Relaxed surfaces of ZrTi3N4 (Pm-3m)

Miller indices refer to the conventional cell with roughly a = 4.4 Å. A slab's termination, or an adsorbate's site, needn't be the most stable one. Unless it was free, the lattice is the bulk crystal's, which may come from another functional.

A (100) slab (8 N, 6 Ti and 2 Zr atoms), relaxed in r2SCAN with the first 8 atoms held:
16
Lattice="4.3435 0 0 0 4.3435 0 0 0 21.5152" pbc="T T F"
N 0 0 6.17
N 2.172 2.172 6.278
Ti 2.172 0 6.382
Ti 0 2.172 6.382
Zr 0 0 8.422
N 2.172 0 8.422
N 0 2.172 8.422
Ti 2.172 2.172 8.422
Ti 2.172 0 10.54
Ti 0 2.172 10.54
N 0 0 10.642
N 2.172 2.172 10.576
Ti 2.172 2.172 12.542
Zr 0 0 12.725
N 2.172 0 12.77
N 0 2.172 12.77

A (100) slab (8 N, 6 Ti and 2 Zr atoms), relaxed in r2SCAN with the first 8 atoms held:
16
Lattice="4.3435 0 0 0 4.3435 0 0 0 21.5152" pbc="T T F"
N 2.172 0 6.225
N 0 2.172 6.225
Zr 0 0 6.301
Ti 2.172 2.172 6.448
N 0 0 8.422
Ti 2.172 0 8.422
Ti 0 2.172 8.422
N 2.172 2.172 8.422
Ti 2.172 2.172 10.524
Zr 0 0 10.587
N 2.172 0 10.61
N 0 2.172 10.61
Ti 2.172 0 12.629
Ti 0 2.172 12.629
N 2.172 2.172 12.718
N 0 0 12.844

A (100) slab with F added as an adsorbate (1 F, 16 N, 12 Ti and 4 Zr atoms), relaxed in r2SCAN with the first 16 atoms held:
33
Lattice="4.3435 4.3435 0 -4.3435 4.3435 0 0 0 21.5152" pbc="T T F"
N 0 0 6.17
N 0 4.343 6.17
N -2.172 2.172 6.278
N 2.172 2.172 6.278
Ti 0 2.172 6.382
Ti -2.172 4.343 6.382
Ti 2.172 4.343 6.382
Ti 0 6.515 6.382
Zr 0 0 8.422
Ti -2.172 2.172 8.422
N 0 2.172 8.422
Ti 2.172 2.172 8.422
N -2.172 4.343 8.422
Zr 0 4.343 8.422
N 2.172 4.343 8.422
N 0 6.515 8.422
Ti 0 2.104 10.549
Ti -2.24 4.343 10.549
Ti 2.239 4.343 10.549
Ti 0 6.583 10.549
N -2.172 2.172 10.562
N 2.172 2.172 10.562
N 0 0 10.677
N 0 4.343 10.657
Ti -2.172 2.172 12.519
Ti 2.172 2.172 12.519
N 0 2.163 12.706
N -2.18 4.343 12.706
Zr 0 4.343 12.717
N 2.18 4.343 12.706
N 0 6.524 12.706
Zr 0 0 13.12
F 0 0 15.059

A (100) slab (16 N, 12 Ti and 4 Zr atoms), relaxed in r2SCAN with the first 16 atoms held:
32
Lattice="4.3435 4.3435 0 -4.3435 4.3435 0 0 0 21.5152" pbc="T T F"
N 0 0 6.17
N 0 4.343 6.17
N -2.172 2.172 6.278
N 2.172 2.172 6.278
Ti 0 2.172 6.382
Ti -2.172 4.343 6.382
Ti 2.172 4.343 6.382
Ti 0 6.515 6.382
Zr 0 0 8.422
Ti -2.172 2.172 8.422
N 0 2.172 8.422
Ti 2.172 2.172 8.422
N -2.172 4.343 8.422
Zr 0 4.343 8.422
N 2.172 4.343 8.422
N 0 6.515 8.422
N 0 0 10.646
N -2.172 2.172 10.578
Ti 0 2.172 10.56
N 2.172 2.172 10.578
Ti -2.172 4.343 10.56
N 0 4.343 10.644
Ti 2.172 4.343 10.56
Ti 0 6.515 10.56
Ti -2.172 2.172 12.556
Ti 2.172 2.172 12.556
Zr 0 0 12.731
Zr 0 4.343 12.731
N 0 2.172 12.781
N -2.172 4.343 12.781
N 2.172 4.343 12.781
N 0 6.515 12.781
